Relaxed structures from a DFT study of these cases:
- (cyclopentadienyl)tris(dimethylamido)hafnium adsorbed on a full inhibitor layer of trichloro(propyl)silane (bound by Si(nPr)Cl3 → SiC3H7Cl* + 2 Cl*; 1.3 per nm²) on bare Ru(0001)
- the reaction HfCp(NMe2)3 → C11H22HfN3* + H* (by C-H scission; HfCp(NMe2)3 = (cyclopentadienyl)tris(dimethylamido)hafnium) at a full inhibitor layer of trichloro(propyl)silane (bound by Si(nPr)Cl3 → SiC3H7Cl* + 2 Cl*; 1.3 per nm²) on bare Ru(0001)
- (cyclopentadienyl)tris(dimethylamido)hafnium adsorbed on a full inhibitor layer of trichloro(propyl)silane (bound by Si(nPr)Cl3 → SiC3H7Cl* + 2 Cl*; 1.3 per nm²), less one molecule per cell, on bare Ru(0001)
- the reaction HfCp(NMe2)3 → C11H22HfN3* + H* (by C-H scission; HfCp(NMe2)3 = (cyclopentadienyl)tris(dimethylamido)hafnium) at a full inhibitor layer of trichloro(propyl)silane (bound by Si(nPr)Cl3 → SiC3H7Cl* + 2 Cl*; 1.3 per nm²), less one molecule per cell, on bare Ru(0001)

They can include metastable forms and reference structures, such as a clean host or a free molecule. Learned potentials proposed many of the starting structures, and made any amorphous part.

A slab (C14Cl3H30HfN3Ru100Si), relaxed in r2SCAN+rVV10 with the first 50 atoms held:
152
Lattice="13.485 0 0 -6.7425 11.6784 0 0 0 27.5" pbc="T T F"
Ru 0 1.557 6
Ru 2.697 1.557 6
Ru 5.394 1.557 6
Ru 8.091 1.557 6
Ru 10.788 1.557 6
Ru -1.349 3.893 6
Ru 1.348 3.893 6
Ru 4.045 3.893 6
Ru 6.742 3.893 6
Ru 9.439 3.893 6
Ru -2.697 6.229 6
Ru 0 6.229 6
Ru 2.697 6.229 6
Ru 5.394 6.229 6
Ru 8.091 6.229 6
Ru -4.046 8.564 6
Ru -1.349 8.564 6
Ru 1.348 8.564 6
Ru 4.045 8.564 6
Ru 6.742 8.564 6
Ru -5.394 10.9 6
Ru -2.697 10.9 6
Ru 0 10.9 6
Ru 2.697 10.9 6
Ru 5.394 10.9 6
Ru 1.348 0.779 8.126
Ru 4.045 0.779 8.126
Ru 6.742 0.779 8.126
Ru 9.439 0.779 8.126
Ru 12.136 0.779 8.126
Ru 0 3.114 8.126
Ru 2.697 3.114 8.126
Ru 5.394 3.114 8.126
Ru 8.091 3.114 8.126
Ru 10.788 3.114 8.126
Ru -1.349 5.45 8.126
Ru 1.348 5.45 8.126
Ru 4.045 5.45 8.126
Ru 6.742 5.45 8.126
Ru 9.439 5.45 8.126
Ru -2.697 7.786 8.126
Ru 0 7.786 8.126
Ru 2.697 7.786 8.126
Ru 5.394 7.786 8.126
Ru 8.091 7.786 8.126
Ru -4.046 10.121 8.126
Ru -1.349 10.121 8.126
Ru 1.348 10.121 8.126
Ru 4.045 10.121 8.126
Ru 6.742 10.121 8.126
Ru 0.002 1.559 10.247
Ru 1.358 3.892 10.249
Ru 6.73 3.886 10.249
Ru -2.694 6.235 10.248
Ru 5.384 6.227 10.25
Ru 1.35 8.565 10.235
Ru 4.04 8.557 10.233
Ru 6.746 8.566 10.218
Ru -5.395 10.907 10.245
Ru -2.698 10.919 10.25
Ru -0.008 10.911 10.221
Ru 5.404 10.909 10.225
Ru 8.089 1.546 10.262
Ru 10.787 1.549 10.262
Ru 2.713 1.568 10.275
Ru 5.371 1.569 10.277
Ru -1.347 3.892 10.259
Ru 4.04 3.878 10.272
Ru 9.436 3.89 10.252
Ru 0.001 6.229 10.266
Ru 2.696 6.217 10.251
Ru 8.093 6.234 10.271
Ru -4.044 8.557 10.263
Ru -1.35 8.56 10.254
Ru 2.694 10.896 10.255
Ru 6.752 0.749 12.267
Ru 1.307 0.76 12.268
Ru 12.168 0.77 12.28
Ru 0 3.091 12.282
Ru 8.08 3.102 12.273
Ru 10.8 3.121 12.297
Ru -1.358 5.469 12.314
Ru 1.345 5.489 12.291
Ru 4.029 5.501 12.276
Ru 6.737 5.45 12.27
Ru 9.46 5.456 12.305
Ru -2.681 7.802 12.291
Ru 0.007 7.804 12.299
Ru 2.698 7.773 12.296
Ru 5.385 7.799 12.31
Ru 8.09 7.797 12.313
Ru -4.029 10.115 12.278
Ru -1.329 10.086 12.283
Ru 1.301 10.112 12.344
Ru 4.065 10.112 12.292
Ru 6.732 10.124 12.316
Ru 9.445 0.789 12.365
Ru 5.42 3.146 12.431
Ru 4.056 0.734 12.471
Ru 2.656 3.145 12.474
Si 2.726 10.331 14.186
H 0.042 3.238 14.344
H 7.988 3.262 14.314
Cl 10.786 4.673 14.279
H 6.837 5.336 14.337
Cl 6.757 8.549 14.279
H -3.908 10.134 14.355
H 1.268 5.298 14.46
H -1.533 10.151 14.491
N 4.006 0.225 14.616
N 2.161 3.366 14.61
N 5.865 3.44 14.555
H 0.855 1.685 14.739
H 7.119 1.733 14.7
H 5.072 5.414 14.695
H -4.851 11.621 14.721
Cl 9.696 0.803 14.913
C 0.874 2.757 14.929
C 7.132 2.805 14.888
C 5.987 4.854 14.897
H 2.999 5.301 14.883
C -3.916 11.101 14.928
H -0.639 11.631 14.902
Hf 4.033 2.357 15.019
C 2.065 4.761 15.033
H 2.545 7.572 14.979
H 0.266 8.588 15.124
C -1.585 11.112 15.054
H 7.431 2.976 15.931
H 6.271 5.003 15.947
C 2.221 8.09 15.899
C 2.78 9.514 15.895
H 0.576 2.948 15.969
H 0.305 7.044 15.97
C 0.702 8.061 15.98
H -3.915 10.762 15.973
H 1.76 4.837 16.086
H -1.683 10.826 16.111
H 3.838 9.527 16.183
H 2.248 10.144 16.617
H 2.653 7.523 16.733
H 0.354 8.552 16.894
H 5.822 0.891 17.343
C 5.021 1.614 17.318
C 5.176 3.011 17.318
H 6.116 3.536 17.341
C 3.903 3.608 17.304
H 3.703 4.669 17.317
H 3.175 0.366 17.442
C 3.629 1.34 17.364
C 2.943 2.566 17.358
H 1.876 2.689 17.43

A slab (C14Cl3H30HfN3Ru100Si), relaxed in r2SCAN+rVV10 with the first 50 atoms held:
152
Lattice="13.485 0 0 -6.7425 11.6784 0 0 0 27.5" pbc="T T F"
Ru 0 1.557 6
Ru 2.697 1.557 6
Ru 5.394 1.557 6
Ru 8.091 1.557 6
Ru 10.788 1.557 6
Ru -1.349 3.893 6
Ru 1.348 3.893 6
Ru 4.045 3.893 6
Ru 6.742 3.893 6
Ru 9.439 3.893 6
Ru -2.697 6.229 6
Ru 0 6.229 6
Ru 2.697 6.229 6
Ru 5.394 6.229 6
Ru 8.091 6.229 6
Ru -4.046 8.564 6
Ru -1.349 8.564 6
Ru 1.348 8.564 6
Ru 4.045 8.564 6
Ru 6.742 8.564 6
Ru -5.394 10.9 6
Ru -2.697 10.9 6
Ru 0 10.9 6
Ru 2.697 10.9 6
Ru 5.394 10.9 6
Ru 1.348 0.779 8.126
Ru 4.045 0.779 8.126
Ru 6.742 0.779 8.126
Ru 9.439 0.779 8.126
Ru 12.136 0.779 8.126
Ru 0 3.114 8.126
Ru 2.697 3.114 8.126
Ru 5.394 3.114 8.126
Ru 8.091 3.114 8.126
Ru 10.788 3.114 8.126
Ru -1.349 5.45 8.126
Ru 1.348 5.45 8.126
Ru 4.045 5.45 8.126
Ru 6.742 5.45 8.126
Ru 9.439 5.45 8.126
Ru -2.697 7.786 8.126
Ru 0 7.786 8.126
Ru 2.697 7.786 8.126
Ru 5.394 7.786 8.126
Ru 8.091 7.786 8.126
Ru -4.046 10.121 8.126
Ru -1.349 10.121 8.126
Ru 1.348 10.121 8.126
Ru 4.045 10.121 8.126
Ru 6.742 10.121 8.126
Ru 0 1.558 10.244
Ru 1.356 3.893 10.247
Ru 6.738 3.895 10.238
Ru -2.69 6.236 10.245
Ru 1.353 8.56 10.236
Ru 4.034 8.555 10.233
Ru 6.745 8.565 10.22
Ru -5.391 10.909 10.243
Ru -0.007 10.907 10.217
Ru 5.402 10.913 10.221
Ru 8.086 1.543 10.263
Ru 10.785 1.547 10.262
Ru 2.709 1.57 10.276
Ru 5.37 1.551 10.265
Ru -1.347 3.892 10.252
Ru 4.03 3.882 10.26
Ru 9.433 3.889 10.25
Ru 0.002 6.227 10.268
Ru 2.694 6.217 10.269
Ru 5.395 6.23 10.254
Ru 8.103 6.239 10.258
Ru -4.044 8.561 10.261
Ru -1.35 8.561 10.255
Ru -2.704 10.914 10.251
Ru 2.693 10.897 10.255
Ru 1.31 0.762 12.269
Ru 6.751 0.751 12.267
Ru 12.163 0.769 12.279
Ru -0.01 3.081 12.273
Ru 8.067 3.095 12.276
Ru 10.801 3.119 12.292
Ru 6.66 5.43 12.326
Ru 9.485 5.436 12.329
Ru -1.362 5.467 12.307
Ru 1.34 5.484 12.306
Ru 4.073 5.499 12.312
Ru -2.679 7.811 12.291
Ru 0.002 7.808 12.298
Ru 2.687 7.784 12.299
Ru 5.383 7.827 12.307
Ru 8.079 7.829 12.348
Ru -4.027 10.105 12.283
Ru -1.332 10.087 12.279
Ru 1.302 10.107 12.338
Ru 4.06 10.122 12.295
Ru 6.736 10.132 12.31
Ru 9.438 0.796 12.367
Ru 5.419 3.095 12.351
Ru 4.046 0.733 12.455
Ru 2.629 3.134 12.472
H 8.097 6.18 13.267
H 7.882 3.605 14.248
C 5.681 5.023 14.206
Si 2.714 10.364 14.183
Cl -2.65 4.642 14.285
H 1.02 5.237 14.308
H 4.613 5.367 14.328
Cl 6.71 8.651 14.29
H -0.028 3.065 14.385
N 5.749 3.579 14.413
H -3.765 10.182 14.48
H -1.374 10.323 14.524
N 4.067 0.328 14.624
N 2.08 3.391 14.591
H 6.188 0.197 14.784
H 0.921 1.609 14.785
H -4.763 11.622 14.81
Cl 9.59 0.843 14.918
C 7.063 3.191 14.899
C 1.842 4.788 14.94
H 2.733 5.402 14.859
H 2.553 7.613 14.95
H 7.173 2.113 14.966
Hf 3.997 2.467 14.993
C 0.857 2.682 14.959
H 6.222 5.594 14.975
C -3.8 11.158 15.022
C -1.456 11.308 15.033
H 0.265 8.593 15.116
H 7.286 3.641 15.875
C 2.231 8.115 15.88
C 2.775 9.544 15.89
H 0.588 2.87 16.008
H 1.431 4.879 15.955
H 0.324 7.051 15.963
C 0.712 8.071 15.97
H -3.754 10.892 16.086
H -1.457 11.09 16.11
H 3.83 9.566 16.186
H 2.23 10.163 16.611
H 2.675 7.54 16.701
H 0.364 8.559 16.886
H 5.651 4.312 17.069
H 6.246 1.681 17.178
C 5.259 2.117 17.206
C 4.949 3.498 17.161
C 3.556 3.64 17.253
H 3.025 4.578 17.275
C 4.044 1.415 17.362
C 2.988 2.343 17.37
H 3.942 0.349 17.478
H 1.944 2.107 17.501
